Relaxed structures from a DFT study of these cases:
- the reaction O-H* + Hf(NMe2)4 → O-Hf(NMe2)3* + HNMe2 (Hf(NMe2)4 = tetrakis(dimethylamido)hafnium) at a full inhibitor layer of bis(dimethylamino)dimethylsilane (bound by SiMe2(NMe2)2 + H* → SiC4H12N* + C2H7N; 1.8 per nm²), less one molecule per cell, on amorphous Al2O3 with 7.2 OH per nm²
- tetrakis(dimethylamido)hafnium adsorbed on a full inhibitor layer of bis(dimethylamino)dimethylsilane (bound by SiMe2(NMe2)2 + H* → SiC4H12N* + C2H7N; 1.8 per nm²), less one molecule per cell, on amorphous Al2O3 with 7.2 OH per nm²
- the reaction O-[C4H12NSi]* + Hf(NMe2)4 → O-Hf(NMe2)3* + [C4H12NSi]NMe2 (Hf(NMe2)4 = tetrakis(dimethylamido)hafnium) at a full inhibitor layer of bis(dimethylamino)dimethylsilane (bound by SiMe2(NMe2)2 + H* → SiC4H12N* + C2H7N; 1.8 per nm²), less one molecule per cell, on amorphous Al2O3 with 7.2 OH per nm²
- the reaction O-[C4H12NSi]* + Hf(NMe2)4 → O-Hf(NMe2)3* + [C4H12NSi]NMe2 (Hf(NMe2)4 = tetrakis(dimethylamido)hafnium) at a full inhibitor layer of bis(dimethylamino)dimethylsilane (bound by SiMe2(NMe2)2 + H* → SiC4H12N* + C2H7N; 1.8 per nm²) on amorphous Al2O3 with 7.2 OH per nm²
- the reaction O-H* + Hf(NMe2)4 → O-Hf(NMe2)3* + HNMe2 (Hf(NMe2)4 = tetrakis(dimethylamido)hafnium) at a full inhibitor layer of bis(dimethylamino)dimethylsilane (bound by SiMe2(NMe2)2 + H* → SiC4H12N* + C2H7N; 1.8 per nm²) on amorphous Al2O3 with 7.2 OH per nm²
- tetrakis(dimethylamido)hafnium adsorbed on a full inhibitor layer of bis(dimethylamino)dimethylsilane (bound by SiMe2(NMe2)2 + H* → SiC4H12N* + C2H7N; 1.8 per nm²) on amorphous Al2O3 with 7.2 OH per nm²

They can include metastable forms and reference structures, such as a clean host or a free molecule. Learned potentials proposed many of the starting structures, and made any amorphous part.

A slab (Al36C12H49HfN5O61Si), relaxed in r2SCAN+rVV10 with the first 52 atoms held:
165
Lattice="10.3634 0 0 -0.0736 10.699 0 0 0 30" pbc="T T F"
H 0.559 4.656 6
H 9.607 0.713 6.199
H 5.632 10.403 6.731
O 0.467 5.129 6.829
O 9.748 10.666 6.761
H 9.216 6.821 7.071
O 5.081 10.394 7.52
H 5.85 3.325 7.611
H 1.074 0.032 7.696
O 8.667 6.339 7.703
O 9.895 2.857 7.856
O 7.309 9.059 7.923
O 7.394 1.112 8.008
O 5.21 2.731 8.013
O 2.407 3.369 8.13
Al 9.449 4.684 8.081
Al 1.776 5.05 8.104
O 2.843 6.349 8.106
Al 8.641 10.293 8.097
O 1.708 0.529 8.281
Al 1.059 2.227 8.485
Al 5.694 1.061 8.626
O 7.882 4.029 8.639
O 9.609 8.793 8.656
Al 8.473 2.212 8.85
Al 5.698 9.097 8.78
Al 8.071 7.672 8.858
O 3.776 9.044 9.201
Al 3.864 3.176 9.336
O 0.419 4.942 9.326
O 9.387 0.712 9.424
Al 3.141 7.388 9.432
O 4.031 1.361 9.509
O 6.329 7.542 9.528
Al 2.936 10.63 9.5
O 5.972 10.427 9.972
Al 6.879 4.149 10.114
O 0.801 2.328 10.245
O 5.134 4.168 10.174
Al 10.305 8.272 10.16
O 1.593 7.613 10.329
O 9.011 7.104 10.36
O 7.605 2.534 10.503
O 2.728 4.054 10.619
Al 0.226 0.58 10.739
O 4.096 6.629 10.674
Al 0.954 4.024 10.781
O 1.936 10.629 10.955
O 7.274 5.504 11.122
Al 5.875 6.843 11.183
O 9.971 9.604 11.252
Al 4.009 4.947 11.604
Al 5.898 10.126 11.644
Al 8.89 5.932 11.697
O 10.047 4.536 11.95
Al 8.024 1.811 12.082
Al 1.986 7.266 12.086
O 9.756 1.334 12.217
O 6.362 8.441 12.188
O 4.392 10.535 12.495
O 6.93 0.533 12.562
O 2.473 5.646 12.571
O 5.237 5.963 12.619
O 0.256 7.425 12.657
Al 2.553 10.382 12.7
O 4.513 3.561 12.77
Al 10.082 9.128 12.896
O 2.729 8.528 13.068
O 7.638 3.109 13.189
O 2.298 1.425 13.327
O 8.599 5.923 13.503
O 0.875 10.216 13.54
Al 0.402 1.197 13.716
Al 3.483 2.59 13.823
Al 6.01 3.318 13.782
Al 9.658 4.349 13.799
Al 7.047 8.498 13.864
O 8.796 8.63 13.955
Al 5.276 0.199 14.072
Al 2.259 5.365 14.322
Al 5.123 6.135 14.324
O 0.287 2.899 14.386
Al 9.951 7.028 14.432
O 5.053 1.897 14.502
O 0.532 5.495 14.507
H 1.242 3.254 14.674
O 2.606 3.734 14.797
O 6.483 7.139 14.811
O 6.577 9.979 14.778
O 9.407 0.897 14.939
O 6.04 4.704 14.915
O 3.494 6.575 14.869
O 3.804 9.994 14.917
Al 2.828 8.34 14.959
Al 7.635 5.626 15.101
O 0.969 8.014 15.167
O 8.646 4.135 15.336
Al 8.019 10.636 15.628
Al 9.139 2.504 15.83
O 8.861 6.745 15.916
H 3.761 10.366 15.874
H 0.908 8.085 16.13
O 7.597 1.557 16.328
H 8.578 7.591 16.325
H 2.487 1.783 16.694
O 2.84 8.414 16.745
H 1.626 0.235 16.839
O 8.423 9.387 16.765
H 6.885 1.824 16.912
H 2.037 5.491 17.141
H 0.264 5.586 17.174
C 2.371 0.883 17.31
O 10.039 2.536 17.326
N 3.652 0.184 17.436
H 4.777 1.954 17.36
H 0.509 3.082 17.433
H 5.888 8.765 17.564
H 8.793 9.63 17.616
H 6.152 4.25 17.684
C 1.153 5.484 17.802
C 4.662 1.069 18
H 7.25 6.466 17.994
Si 3.472 9.195 17.995
H 5.619 0.547 18.077
H 1.977 1.206 18.282
H 1.244 6.395 18.423
C 5.192 8.62 18.396
N 1.089 4.272 18.593
H 5.145 7.545 18.596
H 6.701 2.924 18.738
H 3.18 3.968 18.699
C 6.622 4.013 18.656
H 10.15 0.367 18.793
N 7.923 4.629 18.799
C 7.803 6.068 18.861
H 8.784 6.55 18.856
H 4.394 1.43 19.004
H 1.319 9.25 19.224
H 5.617 9.094 19.285
Hf 9.573 3.542 19.353
C 2.303 4.09 19.358
H 5.915 4.342 19.436
H 8.548 10.346 19.384
C 2.363 9.068 19.487
C 9.446 0.343 19.629
H 7.258 6.401 19.759
N 8.941 1.662 19.893
H 2.421 8.068 19.925
H 2.238 3.2 19.992
H 2.515 4.947 20.02
H 2.641 9.785 20.265
H 6.99 1.077 20.473
H -0.014 6.097 20.467
H 9.887 10.601 20.498
C 7.863 1.629 20.861
H 7.531 2.642 21.114
N 10.016 4.172 21.26
C -0.024 5.573 21.429
H 8.158 1.143 21.803
H 0.972 5.713 21.88
H 9.615 6.093 22.077
H 9.977 2.394 22.364
C 10.146 3.461 22.508
H 0.79 3.586 22.938
H 9.432 3.82 23.267

A slab (Al36C12H49HfN5O61Si), relaxed in r2SCAN+rVV10 with the first 52 atoms held:
165
Lattice="10.3634 0 0 -0.0736 10.699 0 0 0 30" pbc="T T F"
H 0.559 4.656 6
H 9.607 0.713 6.199
H 5.632 10.403 6.731
O 0.467 5.129 6.829
O 9.748 10.666 6.761
H 9.216 6.821 7.071
O 5.081 10.394 7.52
H 5.85 3.325 7.611
H 1.074 0.032 7.696
O 8.667 6.339 7.703
O 9.895 2.857 7.856
O 7.309 9.059 7.923
O 7.394 1.112 8.008
O 5.21 2.731 8.013
O 2.407 3.369 8.13
Al 9.449 4.684 8.081
Al 1.776 5.05 8.104
O 2.843 6.349 8.106
Al 8.641 10.293 8.097
O 1.708 0.529 8.281
Al 1.059 2.227 8.485
Al 5.694 1.061 8.626
O 7.882 4.029 8.639
O 9.609 8.793 8.656
Al 8.473 2.212 8.85
Al 5.698 9.097 8.78
Al 8.071 7.672 8.858
O 3.776 9.044 9.201
Al 3.864 3.176 9.336
O 0.419 4.942 9.326
O 9.387 0.712 9.424
Al 3.141 7.388 9.432
O 4.031 1.361 9.509
O 6.329 7.542 9.528
Al 2.936 10.63 9.5
O 5.972 10.427 9.972
Al 6.879 4.149 10.114
O 0.801 2.328 10.245
O 5.134 4.168 10.174
Al 10.305 8.272 10.16
O 1.593 7.613 10.329
O 9.011 7.104 10.36
O 7.605 2.534 10.503
O 2.728 4.054 10.619
Al 0.226 0.58 10.739
O 4.096 6.629 10.674
Al 0.954 4.024 10.781
O 1.936 10.629 10.955
O 7.274 5.504 11.122
Al 5.875 6.843 11.183
O 9.971 9.604 11.252
Al 4.009 4.947 11.604
Al 5.88 10.123 11.646
Al 8.892 5.934 11.693
O 10.049 4.542 11.946
Al 8.008 1.805 12.088
Al 1.993 7.265 12.083
O 9.739 1.325 12.207
O 6.358 8.453 12.203
O 4.382 10.534 12.509
O 6.899 0.537 12.574
O 2.474 5.643 12.57
O 5.237 5.964 12.614
O 0.27 7.414 12.651
Al 2.547 10.385 12.697
O 4.507 3.567 12.78
Al 10.084 9.118 12.892
O 2.731 8.528 13.069
O 7.624 3.097 13.205
O 2.294 1.417 13.336
O 8.606 5.914 13.497
O 0.872 10.21 13.534
Al 0.376 1.185 13.712
Al 3.478 2.583 13.827
Al 5.999 3.315 13.807
Al 9.665 4.353 13.797
Al 7.062 8.544 13.887
O 8.809 8.572 13.928
Al 5.303 0.209 14.076
O 0.289 2.906 14.319
Al 2.263 5.358 14.314
Al 5.126 6.151 14.313
Al 9.945 7.032 14.427
O 5.038 1.897 14.507
O 0.537 5.499 14.527
H 1.231 3.248 14.612
O 2.607 3.731 14.809
O 6.485 7.158 14.799
O 6.604 10.017 14.821
O 9.399 0.895 14.929
O 6.035 4.722 14.917
O 3.495 6.57 14.866
O 3.844 9.955 14.941
Al 2.828 8.331 14.953
Al 7.628 5.64 15.064
O 0.968 8.018 15.164
O 8.644 4.152 15.333
Al 8.032 0.073 15.776
Al 9.017 2.475 15.806
O 8.848 6.742 15.935
H 3.844 10.291 15.898
H 0.915 8.071 16.128
H 8.552 7.61 16.292
O 7.659 1.615 16.547
H 2.617 1.655 16.847
O 2.822 8.361 16.754
O 8.417 9.396 16.771
H 1.749 0.108 16.941
H 0.684 2.983 16.938
O 10.162 2.703 17.199
H 0.668 5.273 17.159
H 5.981 8.605 17.23
H 2.435 5.121 17.253
C 2.492 0.737 17.439
N 3.773 0.04 17.537
H 4.917 1.805 17.537
H 9.056 9.551 17.468
H 8.391 5.074 17.693
C 1.521 5.283 17.846
H 7.681 2.699 17.937
H 6.637 4.823 17.871
Si 3.634 9.022 17.967
C 4.782 0.899 18.139
C 5.373 8.376 18.108
H 5.748 0.394 18.173
H 5.311 7.285 18.192
H 1.598 6.3 18.261
H 2.096 1.035 18.422
C 7.608 4.724 18.371
H 9.048 0.671 18.765
N 7.86 3.324 18.76
N 1.375 4.285 18.886
H 5.906 8.743 18.989
H -0.026 10.294 19.109
H 4.499 1.2 19.16
Hf 10.076 3.192 19.344
H 3.442 4.065 19.256
H 7.612 5.351 19.265
H 5.887 3.042 19.482
H 1.692 8.989 19.541
C 9.704 0.306 19.568
C 2.755 8.748 19.594
C 6.92 2.907 19.814
C 2.503 4.293 19.788
H 2.839 7.701 19.895
H 7.077 1.854 20.05
N 0.023 1.405 20.222
H 2.634 5.27 20.28
H 0.09 6.095 20.295
H 9.001 10.44 20.271
H 3.198 9.352 20.392
H 2.383 3.542 20.575
H 7.088 3.504 20.709
H 1.694 0.373 21.015
N 9.725 4.281 21.068
C 9.986 5.701 21.199
C 0.844 0.993 21.334
H 9.062 6.275 21.381
H 1.236 1.868 21.856
H 0.294 5.911 22.046
H 0.266 0.403 22.06
H 8.959 2.696 22.218
C 9.157 3.767 22.297
H 8.213 4.269 22.567
H 9.842 3.921 23.146

A slab (Al36C12H49HfN5O61Si), relaxed in r2SCAN+rVV10 with the first 52 atoms held:
165
Lattice="10.3634 0 0 -0.0736 10.699 0 0 0 30" pbc="T T F"
H 0.559 4.656 6
H 9.607 0.713 6.199
H 5.632 10.403 6.731
O 0.467 5.129 6.829
O 9.748 10.666 6.761
H 9.216 6.821 7.071
O 5.081 10.394 7.52
H 5.85 3.325 7.611
H 1.074 0.032 7.696
O 8.667 6.339 7.703
O 9.895 2.857 7.856
O 7.309 9.059 7.923
O 7.394 1.112 8.008
O 5.21 2.731 8.013
O 2.407 3.369 8.13
Al 9.449 4.684 8.081
Al 1.776 5.05 8.104
O 2.843 6.349 8.106
Al 8.641 10.293 8.097
O 1.708 0.529 8.281
Al 1.059 2.227 8.485
Al 5.694 1.061 8.626
O 7.882 4.029 8.639
O 9.609 8.793 8.656
Al 8.473 2.212 8.85
Al 5.698 9.097 8.78
Al 8.071 7.672 8.858
O 3.776 9.044 9.201
Al 3.864 3.176 9.336
O 0.419 4.942 9.326
O 9.387 0.712 9.424
Al 3.141 7.388 9.432
O 4.031 1.361 9.509
O 6.329 7.542 9.528
Al 2.936 10.63 9.5
O 5.972 10.427 9.972
Al 6.879 4.149 10.114
O 0.801 2.328 10.245
O 5.134 4.168 10.174
Al 10.305 8.272 10.16
O 1.593 7.613 10.329
O 9.011 7.104 10.36
O 7.605 2.534 10.503
O 2.728 4.054 10.619
Al 0.226 0.58 10.739
O 4.096 6.629 10.674
Al 0.954 4.024 10.781
O 1.936 10.629 10.955
O 7.274 5.504 11.122
Al 5.875 6.843 11.183
O 9.971 9.604 11.252
Al 4.009 4.947 11.604
Al 5.897 10.117 11.638
Al 8.894 5.932 11.696
O 10.053 4.548 11.954
Al 8.015 1.812 12.087
Al 1.989 7.264 12.079
O 9.739 1.322 12.209
O 6.375 8.445 12.197
O 4.393 10.528 12.469
O 6.896 0.547 12.575
O 2.472 5.646 12.576
O 5.227 5.979 12.621
O 4.521 3.564 12.748
O 0.26 7.408 12.651
Al 2.563 10.391 12.708
Al 10.095 9.122 12.897
O 2.719 8.523 13.068
O 7.64 3.117 13.191
O 2.304 1.43 13.325
O 8.604 5.91 13.511
O 0.874 10.224 13.544
Al 0.384 1.205 13.715
Al 3.488 2.597 13.808
Al 6.006 3.322 13.777
Al 9.649 4.335 13.813
Al 7.06 8.521 13.882
O 8.811 8.586 13.945
Al 5.318 0.224 14.03
O 0.316 2.923 14.289
Al 2.264 5.364 14.318
Al 5.11 6.156 14.321
Al 9.937 7.029 14.419
O 5.052 1.904 14.477
H 1.222 3.252 14.626
O 0.536 5.505 14.566
O 2.669 3.76 14.809
O 6.48 7.15 14.815
O 6.588 9.995 14.793
O 9.405 0.921 14.942
O 6.021 4.717 14.895
O 3.479 6.601 14.888
O 3.787 10.019 14.853
Al 2.814 8.365 14.956
Al 7.615 5.621 15.083
O 0.943 8.047 15.165
O 8.624 4.129 15.356
Al 8.052 0.028 15.722
H 3.667 10.492 15.752
Al 8.981 2.45 15.911
O 8.849 6.73 15.938
H 0.705 8.446 16.01
H 8.568 7.607 16.287
O 7.596 1.51 16.548
H 2.083 1.789 16.515
H 1.459 0.135 16.642
O 8.544 9.368 16.718
O 2.854 8.499 16.761
H 0.005 5.585 16.981
C 2.099 0.88 17.124
H 4.243 2.331 17.138
H 1.917 4.206 17.203
H 5.875 9.114 17.205
N 3.469 0.383 17.259
O 10.018 2.754 17.302
H 2.379 5.932 17.262
H 6.78 3.968 17.352
H 6.528 5.733 17.484
H 5.412 1.125 17.636
C 4.369 1.428 17.743
H 8.359 9.46 17.654
C 1.83 5.132 17.771
N 0.405 5.488 17.92
Si 3.521 9.432 17.884
H 1.643 1.136 18.088
C 6.678 4.798 18.057
H 0.92 7.537 18.104
C 5.324 9.044 18.147
H 7.796 1.698 18.299
H 9.598 7.125 18.522
H 5.413 8.011 18.499
H 5.734 4.64 18.606
C 0.27 6.797 18.58
H 9.753 0.557 18.754
H 4.171 1.692 18.795
Hf 9.518 3.759 18.831
H 2.266 4.994 18.762
N 7.813 4.895 18.944
H 5.804 9.693 18.885
N 8.19 1.857 19.258
H 1.547 9.552 19.406
H 7.408 6.903 19.475
C 2.611 9.325 19.517
C 9.032 0.693 19.56
H 1.95 2.634 19.561
H 0.565 6.704 19.628
H 8.354 10.48 19.668
H 6.451 2.81 19.942
C 7.607 5.923 19.939
H 2.694 8.33 19.961
C 7.104 1.989 20.232
H 3.03 10.042 20.23
H 6.511 1.069 20.302
H 9.571 0.856 20.497
N 0.307 3.538 20.505
C 1.607 2.904 20.562
H 6.748 5.7 20.594
H 8.488 6.046 20.577
H 2.365 3.57 21.004
H 1.591 1.986 21.17
H 7.517 2.205 21.221
C 10.216 3.923 21.825
H 9.208 4.346 21.789
H 0.513 4.673 22.288
H 10.181 3.06 22.508

A slab (Al36C10H42HfN4O61Si), relaxed in r2SCAN+rVV10 with the first 52 atoms held:
155
Lattice="10.3634 0 0 -0.0736 10.699 0 0 0 30" pbc="T T F"
H 0.559 4.656 6
H 9.607 0.713 6.199
H 5.632 10.403 6.731
O 0.467 5.129 6.829
O 9.748 10.666 6.761
H 9.216 6.821 7.071
O 5.081 10.394 7.52
H 5.85 3.325 7.611
H 1.074 0.032 7.696
O 8.667 6.339 7.703
O 9.895 2.857 7.856
O 7.309 9.059 7.923
O 7.394 1.112 8.008
O 5.21 2.731 8.013
O 2.407 3.369 8.13
Al 9.449 4.684 8.081
Al 1.776 5.05 8.104
O 2.843 6.349 8.106
Al 8.641 10.293 8.097
O 1.708 0.529 8.281
Al 1.059 2.227 8.485
Al 5.694 1.061 8.626
O 7.882 4.029 8.639
O 9.609 8.793 8.656
Al 8.473 2.212 8.85
Al 5.698 9.097 8.78
Al 8.071 7.672 8.858
O 3.776 9.044 9.201
Al 3.864 3.176 9.336
O 0.419 4.942 9.326
O 9.387 0.712 9.424
Al 3.141 7.388 9.432
O 4.031 1.361 9.509
O 6.329 7.542 9.528
Al 2.936 10.63 9.5
O 5.972 10.427 9.972
Al 6.879 4.149 10.114
O 0.801 2.328 10.245
O 5.134 4.168 10.174
Al 10.305 8.272 10.16
O 1.593 7.613 10.329
O 9.011 7.104 10.36
O 7.605 2.534 10.503
O 2.728 4.054 10.619
Al 0.226 0.58 10.739
O 4.096 6.629 10.674
Al 0.954 4.024 10.781
O 1.936 10.629 10.955
O 7.274 5.504 11.122
Al 5.875 6.843 11.183
O 9.971 9.604 11.252
Al 4.009 4.947 11.604
Al 5.899 10.123 11.642
Al 8.89 5.934 11.699
O 10.051 4.544 11.953
Al 8.022 1.812 12.083
Al 1.987 7.27 12.087
O 9.753 1.33 12.217
O 6.367 8.44 12.185
O 4.393 10.534 12.488
O 6.92 0.537 12.569
O 2.473 5.649 12.571
O 5.236 5.965 12.622
O 0.26 7.427 12.665
Al 2.556 10.384 12.698
O 4.517 3.559 12.763
Al 10.083 9.129 12.897
O 2.733 8.53 13.07
O 7.636 3.114 13.182
O 2.303 1.424 13.327
O 8.605 5.933 13.507
O 0.879 10.215 13.537
Al 0.407 1.197 13.714
Al 3.486 2.59 13.822
Al 6.012 3.324 13.777
Al 9.662 4.36 13.803
Al 7.05 8.492 13.862
O 8.799 8.635 13.962
Al 5.293 0.207 14.057
Al 2.264 5.364 14.318
Al 5.121 6.135 14.326
O 0.287 2.906 14.361
Al 9.955 7.033 14.445
O 5.059 1.9 14.502
O 0.539 5.501 14.529
H 1.226 3.251 14.674
O 2.62 3.739 14.792
O 6.484 7.137 14.814
O 6.578 9.969 14.775
O 9.425 0.893 14.944
O 6.036 4.703 14.917
O 3.493 6.581 14.874
O 3.815 10.003 14.91
Al 2.829 8.349 14.957
Al 7.633 5.627 15.106
O 0.97 8.026 15.174
O 8.643 4.141 15.331
Al 8.019 10.644 15.61
Al 9.144 2.506 15.824
O 8.862 6.747 15.932
H 3.786 10.372 15.858
H 0.907 8.11 16.136
O 7.558 1.567 16.26
H 8.568 7.591 16.332
H 6.745 1.839 16.687
O 2.841 8.446 16.743
H 2.545 1.805 16.779
O 8.41 9.43 16.791
H 1.681 0.264 16.939
H 1.155 5.337 17.224
O 10.035 2.571 17.285
H 2.859 4.85 17.284
C 2.446 0.9 17.391
H 5.934 8.728 17.432
N 3.726 0.187 17.472
H 4.845 1.963 17.465
H 8.864 9.676 17.599
H 7.236 5.61 17.762
C 2.031 5.256 17.886
Si 3.547 9.184 17.98
H 5.704 0.525 18.1
C 4.745 1.044 18.062
H 2.3 6.281 18.174
H 7.34 3.904 18.25
C 5.271 8.555 18.284
H 2.088 1.218 18.38
H 5.213 7.473 18.437
C 7.508 4.931 18.596
H 8.877 7.204 18.645
Hf 10.243 3.6 18.893
N 1.734 4.419 19.036
N 8.869 5.123 19.025
H 4.487 1.359 19.084
H 5.744 8.982 19.173
H 10.23 0.577 19.283
H 1.458 9.28 19.312
H 3.733 3.83 19.375
H 6.78 5.133 19.398
C 9.11 6.484 19.447
C 2.503 9.036 19.517
H 10.158 6.618 19.726
C 2.871 4.267 19.905
H 2.531 8.016 19.91
C 9.994 0.86 20.312
H 3.208 5.235 20.311
H 8.489 6.759 20.314
H 2.851 9.704 20.31
N 9.955 2.301 20.437
H 9.027 0.402 20.578
H 2.626 3.615 20.747
H 0.391 0.408 20.967
C 9.582 2.716 21.773
H 9.523 3.806 21.836
H 8.6 2.312 22.066
H 10.31 2.375 22.524

A slab (Al36C12H49HfN5O61Si), relaxed in r2SCAN+rVV10 with the first 52 atoms held:
165
Lattice="10.3634 0 0 -0.0736 10.699 0 0 0 30" pbc="T T F"
H 0.559 4.656 6
H 9.607 0.713 6.199
H 5.632 10.403 6.731
O 0.467 5.129 6.829
O 9.748 10.666 6.761
H 9.216 6.821 7.071
O 5.081 10.394 7.52
H 5.85 3.325 7.611
H 1.074 0.032 7.696
O 8.667 6.339 7.703
O 9.895 2.857 7.856
O 7.309 9.059 7.923
O 7.394 1.112 8.008
O 5.21 2.731 8.013
O 2.407 3.369 8.13
Al 9.449 4.684 8.081
Al 1.776 5.05 8.104
O 2.843 6.349 8.106
Al 8.641 10.293 8.097
O 1.708 0.529 8.281
Al 1.059 2.227 8.485
Al 5.694 1.061 8.626
O 7.882 4.029 8.639
O 9.609 8.793 8.656
Al 8.473 2.212 8.85
Al 5.698 9.097 8.78
Al 8.071 7.672 8.858
O 3.776 9.044 9.201
Al 3.864 3.176 9.336
O 0.419 4.942 9.326
O 9.387 0.712 9.424
Al 3.141 7.388 9.432
O 4.031 1.361 9.509
O 6.329 7.542 9.528
Al 2.936 10.63 9.5
O 5.972 10.427 9.972
Al 6.879 4.149 10.114
O 0.801 2.328 10.245
O 5.134 4.168 10.174
Al 10.305 8.272 10.16
O 1.593 7.613 10.329
O 9.011 7.104 10.36
O 7.605 2.534 10.503
O 2.728 4.054 10.619
Al 0.226 0.58 10.739
O 4.096 6.629 10.674
Al 0.954 4.024 10.781
O 1.936 10.629 10.955
O 7.274 5.504 11.122
Al 5.875 6.843 11.183
O 9.971 9.604 11.252
Al 4.009 4.947 11.604
Al 8.882 5.926 11.689
Al 5.918 10.144 11.666
O 10.046 4.54 11.95
Al 8.061 1.801 12.063
Al 1.995 7.292 12.1
O 9.796 1.351 12.206
O 6.342 8.427 12.165
O 7.103 0.439 12.498
O 2.447 5.647 12.534
O 5.229 5.947 12.609
O 4.409 10.523 12.577
O 0.277 7.469 12.713
Al 2.534 10.358 12.726
O 4.523 3.54 12.758
Al 10.04 9.154 12.897
O 2.754 8.518 13.125
O 7.644 3.069 13.202
O 2.277 1.414 13.314
O 8.608 5.94 13.49
O 0.857 10.196 13.571
Al 0.397 1.193 13.71
Al 3.465 2.584 13.786
Al 6.012 3.274 13.789
Al 9.653 4.365 13.796
Al 7.019 8.501 13.826
O 8.77 8.665 13.977
Al 5.101 0.15 14.224
Al 2.245 5.35 14.268
Al 5.115 6.102 14.313
O 0.262 2.898 14.383
O 5.003 1.881 14.518
O 0.53 5.497 14.514
Al 9.993 7.056 14.465
H 1.22 3.256 14.66
O 2.582 3.728 14.751
O 3.482 6.504 14.84
O 6.468 7.133 14.764
O 6.471 9.954 14.757
O 9.385 0.887 14.911
O 6.047 4.682 14.886
O 3.571 10.084 15.011
Al 7.624 5.644 15.064
Al 2.859 8.272 15.064
O 8.651 4.172 15.343
O 1.04 7.93 15.354
Al 7.943 10.662 15.539
Al 9.091 2.503 15.783
O 8.838 6.777 15.901
H 3.313 10.382 15.935
O 7.462 1.621 16.117
H 1.983 1.82 16.187
H 8.509 7.632 16.246
H 1.039 7.564 16.285
H 0.734 10.516 16.543
O 3.315 8.273 16.787
O 8.293 9.485 16.776
H 6.96 1.814 16.909
H 3.557 2.12 16.921
H 0.102 5.07 17.037
H 5.406 0.738 17.116
C 2.557 1.724 17.108
H 1.841 4.838 17.145
H 4.992 3.989 17.242
H 6.653 5.75 17.159
O 9.837 2.392 17.338
H 5.527 9.707 17.328
H 9.051 9.663 17.336
H 6.116 7.425 17.41
N 2.614 0.309 17.482
C 1.202 10.426 17.529
C 0.971 5.238 17.683
H 10.07 3.201 17.792
C 6.082 6.417 17.831
H 1.272 9.364 17.755
H 2.055 2.35 17.855
C 5.375 10.643 17.867
N 4.737 5.939 17.999
N 1.147 6.649 17.986
H 9.528 7.42 18.005
H 0.621 0.242 18.246
C 4.712 4.507 18.174
Hf 3.13 7.172 18.407
H 6.305 0.127 18.519
H 3.712 4.176 18.464
H 0.86 4.644 18.61
Si 3.809 0.002 18.707
C -0.014 7.181 18.686
H 6.664 6.407 18.774
H 5.409 4.173 18.961
H 0.234 8.091 19.242
H 9.947 6.461 19.413
H 4.21 2.283 19.547
N 3.475 9.161 19.623
H 5.516 8.533 19.653
C 3.778 1.377 19.978
H 1.49 9.701 20.154
H 2.763 1.628 20.293
N 3.041 6.163 20.349
C 4.74 8.852 20.352
H 5.12 5.834 20.485
C 2.397 9.332 20.633
H 0.975 6.278 20.751
H 4.359 1.147 20.873
H 5.11 9.727 20.899
C 4.198 5.633 21.034
H 4.547 8.049 21.059
H 2.197 8.369 21.103
H 4.129 4.539 21.177
C 1.892 5.878 21.176
H 1.745 4.791 21.318
H 2.695 10.05 21.402
H 4.314 6.057 22.052
H 1.991 6.297 22.198
